Relaxed structures from a DFT study of cyclo[CH2CH2CH2CH2CHCH] adsorbed on Si-terminated Mo5Si3(110)

They can include metastable forms and reference structures, such as a clean host or a free molecule. Learned potentials proposed many of the starting structures, and made any amorphous part.

A slab (C6H10Mo30Si24), relaxed in rev-vdW-DF2 with the first 21 atoms held:
70
Lattice="10.0396 0 0 -0.743 10.012 0 0 0 25" pbc="T T F"
Si 9.141 0.834 6
Si 7.344 2.503 6
Si 5.547 4.172 6
Si 3.75 5.84 6
Si 1.953 7.509 6
Si 0.156 9.178 6
Mo 6.842 0.161 7.01
Mo 1.4 1.508 7.01
Mo 3.248 3.498 7.01
Mo 7.846 4.845 7.01
Mo -0.346 6.835 7.01
Mo 4.251 8.183 7.01
Si 4.121 0.834 7.129
Si 0.527 4.172 7.129
Si 6.973 7.509 7.129
Mo 8.93 2.409 8.058
Mo 5.758 2.597 8.058
Mo 5.335 5.746 8.058
Mo 2.164 5.935 8.058
Mo 1.741 9.083 8.058
Mo 8.61 9.272 8.058
Mo 5.009 0.019 9.42
Si 0.742 0.84 9.382
Si 7.488 0.862 9.38
Mo 3.233 1.645 9.422
Mo 1.41 3.359 9.435
Si 7.224 4.144 9.389
Si 3.89 4.155 9.378
Mo -0.353 4.992 9.438
Mo 7.847 6.687 9.425
Si 0.262 7.523 9.378
Si 3.63 7.508 9.371
Mo 6.097 8.338 9.424
Mo 5.348 5.768 10.721
Mo 2.148 5.918 10.729
Mo 1.76 9.092 10.718
Mo 8.951 2.435 10.828
Mo 5.73 2.581 10.781
Mo 8.598 9.24 10.773
Mo 6.803 0.109 11.68
Mo 1.485 1.524 11.695
Mo 3.232 3.497 11.73
Mo 7.858 4.926 11.717
Mo -0.348 6.821 11.732
Mo 4.248 8.181 11.713
Si 4.13 0.824 11.82
Si 6.965 7.52 11.837
Si 0.528 4.167 11.856
Si 9.23 0.829 12.794
Si 7.319 2.611 12.805
Si 5.555 4.25 12.757
Si 3.744 5.851 12.755
Si 1.96 7.509 12.758
Si 0.227 9.2 12.754
H 6.408 0.146 13.944
C 8.922 1.366 14.628
C 7.486 1.931 14.607
H 9.635 2.21 14.706
C 6.441 0.834 14.838
H 5.428 1.266 14.886
H 7.388 8.674 14.97
H 7.363 2.734 15.355
H -0.584 9.928 15.613
C 9.203 0.372 15.758
C 7.383 9.308 15.877
C 6.002 9.944 16.033
H 5.221 9.171 16.118
H 9.254 0.935 16.71
H 7.605 8.644 16.727
H 6.71 0.53 16.962

A slab (C6H10Mo30Si24), relaxed in rev-vdW-DF2 with the first 21 atoms held:
70
Lattice="10.0396 0 0 -0.743 10.012 0 0 0 25" pbc="T T F"
Si 9.141 0.834 6
Si 7.344 2.503 6
Si 5.547 4.172 6
Si 3.75 5.84 6
Si 1.953 7.509 6
Si 0.156 9.178 6
Mo 6.842 0.161 7.01
Mo 1.4 1.508 7.01
Mo 3.248 3.498 7.01
Mo 7.846 4.845 7.01
Mo -0.346 6.835 7.01
Mo 4.251 8.183 7.01
Si 4.121 0.834 7.129
Si 0.527 4.172 7.129
Si 6.973 7.509 7.129
Mo 8.93 2.409 8.058
Mo 5.758 2.597 8.058
Mo 5.335 5.746 8.058
Mo 2.164 5.935 8.058
Mo 1.741 9.083 8.058
Mo 8.61 9.272 8.058
Mo 4.997 0.005 9.424
Si 0.792 0.821 9.378
Si 7.463 0.835 9.371
Mo 3.247 1.657 9.424
Mo 1.407 3.352 9.438
Si 3.869 4.199 9.39
Si 7.203 4.188 9.378
Mo -0.356 4.985 9.435
Mo 7.861 6.699 9.422
Si 0.312 7.503 9.382
Si 3.606 7.481 9.38
Mo 6.085 8.325 9.42
Mo 8.946 2.425 10.729
Mo 5.746 2.575 10.721
Mo 8.591 9.263 10.718
Mo 5.363 5.762 10.782
Mo 2.142 5.909 10.828
Mo 1.753 9.116 10.773
Mo 6.846 0.163 11.713
Mo 1.403 1.523 11.732
Mo 3.236 3.416 11.717
Mo 7.862 4.847 11.731
Mo -0.429 6.82 11.695
Mo 4.292 8.234 11.681
Si 4.129 0.822 11.837
Si 6.965 7.518 11.819
Si 0.526 4.176 11.856
Si 9.134 0.834 12.758
Si 7.35 2.493 12.755
Si 5.538 4.093 12.757
Si 3.772 5.729 12.805
Si 1.867 7.519 12.794
Si 0.085 9.155 12.754
H 4.714 8.178 13.937
C 3.61 6.412 14.607
C 2.179 6.992 14.63
H 1.459 6.156 14.718
C 4.668 7.496 14.834
H 5.675 7.049 14.886
H 3.006 9.692 14.956
H 3.724 5.608 15.356
H 0.924 8.467 15.606
C 1.913 7.998 15.753
C 3.004 9.061 15.866
C 4.377 8.407 16.024
H 5.168 9.171 16.104
H 1.857 7.443 16.709
H 2.792 9.732 16.713
H 4.405 7.814 16.957

A slab (C6H10Mo30Si24), relaxed in rev-vdW-DF2 with the first 21 atoms held:
70
Lattice="10.0396 0 0 -0.743 10.012 0 0 0 25" pbc="T T F"
Si 9.141 0.834 6
Si 7.344 2.503 6
Si 5.547 4.172 6
Si 3.75 5.84 6
Si 1.953 7.509 6
Si 0.156 9.178 6
Mo 6.842 0.161 7.01
Mo 1.4 1.508 7.01
Mo 3.248 3.498 7.01
Mo 7.846 4.845 7.01
Mo -0.346 6.835 7.01
Mo 4.251 8.183 7.01
Si 4.121 0.834 7.129
Si 0.527 4.172 7.129
Si 6.973 7.509 7.129
Mo 8.93 2.409 8.058
Mo 5.758 2.597 8.058
Mo 5.335 5.746 8.058
Mo 2.164 5.935 8.058
Mo 1.741 9.083 8.058
Mo 8.61 9.272 8.058
Mo 5.007 0.025 9.428
Si 0.744 0.806 9.367
Si 7.498 0.827 9.391
Mo 3.23 1.647 9.423
Mo 1.406 3.348 9.421
Si 3.873 4.168 9.375
Si 7.236 4.158 9.378
Mo -0.344 4.998 9.426
Mo 7.85 6.689 9.434
Si 0.27 7.543 9.385
Si 3.61 7.525 9.38
Mo 6.09 8.325 9.436
Mo 5.734 2.582 10.72
Mo 5.346 5.759 10.73
Mo 2.152 5.911 10.721
Mo 8.95 2.443 10.772
Mo 1.776 9.104 10.773
Mo 8.595 9.255 10.84
Mo 1.457 1.556 11.638
Mo 6.768 0.146 11.724
Mo 3.247 3.497 11.731
Mo 7.852 4.868 11.728
Mo -0.354 6.754 11.703
Mo 4.274 8.191 11.732
Si 0.542 4.152 11.846
Si 6.976 7.51 11.841
Si 4.109 0.842 11.85
Si 7.272 2.493 12.743
Si 9.051 0.869 12.8
Si 5.543 4.178 12.756
Si 3.752 5.838 12.756
Si 1.94 7.439 12.752
Si 0.191 9.11 12.805
H 8.153 8.073 14.441
H 0.549 1.638 14.508
C 9.814 0.849 14.579
C -0.247 9.491 14.65
C 8.901 8.366 15.202
H 0.679 9.57 15.25
H -0.523 7.469 15.38
H 6.564 9.774 15.36
H 8.29 2.063 15.538
C 8.902 1.173 15.769
C 7.276 10.008 16.176
C 8.135 8.776 16.462
H 9.541 1.451 16.628
H 7.509 7.934 16.798
H 7.415 0.269 17.056
H 8.842 8.999 17.282

A slab (C6H10Mo30Si24), relaxed in rev-vdW-DF2 with the first 21 atoms held:
70
Lattice="10.0396 0 0 -0.743 10.012 0 0 0 25" pbc="T T F"
Si 9.141 0.834 6
Si 7.344 2.503 6
Si 5.547 4.172 6
Si 3.75 5.84 6
Si 1.953 7.509 6
Si 0.156 9.178 6
Mo 6.842 0.161 7.01
Mo 1.4 1.508 7.01
Mo 3.248 3.498 7.01
Mo 7.846 4.845 7.01
Mo -0.346 6.835 7.01
Mo 4.251 8.183 7.01
Si 4.121 0.834 7.129
Si 0.527 4.172 7.129
Si 6.973 7.509 7.129
Mo 8.93 2.409 8.058
Mo 5.758 2.597 8.058
Mo 5.335 5.746 8.058
Mo 2.164 5.935 8.058
Mo 1.741 9.083 8.058
Mo 8.61 9.272 8.058
Mo 4.999 0.013 9.433
Si 0.758 0.851 9.378
Si 7.457 0.865 9.39
Mo 3.238 1.649 9.433
Mo 1.416 3.365 9.428
Si 7.191 4.14 9.368
Si 3.907 4.163 9.388
Mo -0.361 4.987 9.42
Mo 7.85 6.684 9.421
Si 0.277 7.507 9.374
Si 3.644 7.493 9.379
Mo 6.101 8.335 9.429
Mo 2.141 5.918 10.723
Mo 1.751 9.094 10.729
Mo 8.594 9.248 10.722
Mo 8.963 2.431 10.769
Mo 5.741 2.579 10.844
Mo 5.355 5.78 10.771
Mo 7.891 4.898 11.639
Mo 6.835 0.092 11.721
Mo 1.423 1.516 11.727
Mo 3.177 3.486 11.716
Mo -0.347 6.835 11.731
Mo 4.257 8.206 11.729
Si 4.123 0.834 11.83
Si 0.509 4.184 11.848
Si 6.985 7.494 11.849
Si 9.136 0.77 12.746
Si 3.686 5.828 12.748
Si 7.391 2.456 12.805
Si 5.492 4.206 12.812
Si 1.951 7.514 12.757
Si 0.161 9.177 12.757
H 3.98 2.076 14.481
H 5.716 0.576 14.583
C 7.223 3.02 14.651
C 6.037 4.038 14.663
H 8.169 3.55 14.859
H 6.409 5.042 14.936
C 5.69 1.181 15.511
C 4.497 2.168 15.455
H 4.051 4.291 15.507
H 7.859 1.156 15.563
C 4.922 3.627 15.636
C 7.038 1.886 15.666
H 3.743 1.909 16.214
H 5.559 0.458 16.331
H 7.128 2.308 16.684
H 5.28 3.787 16.669
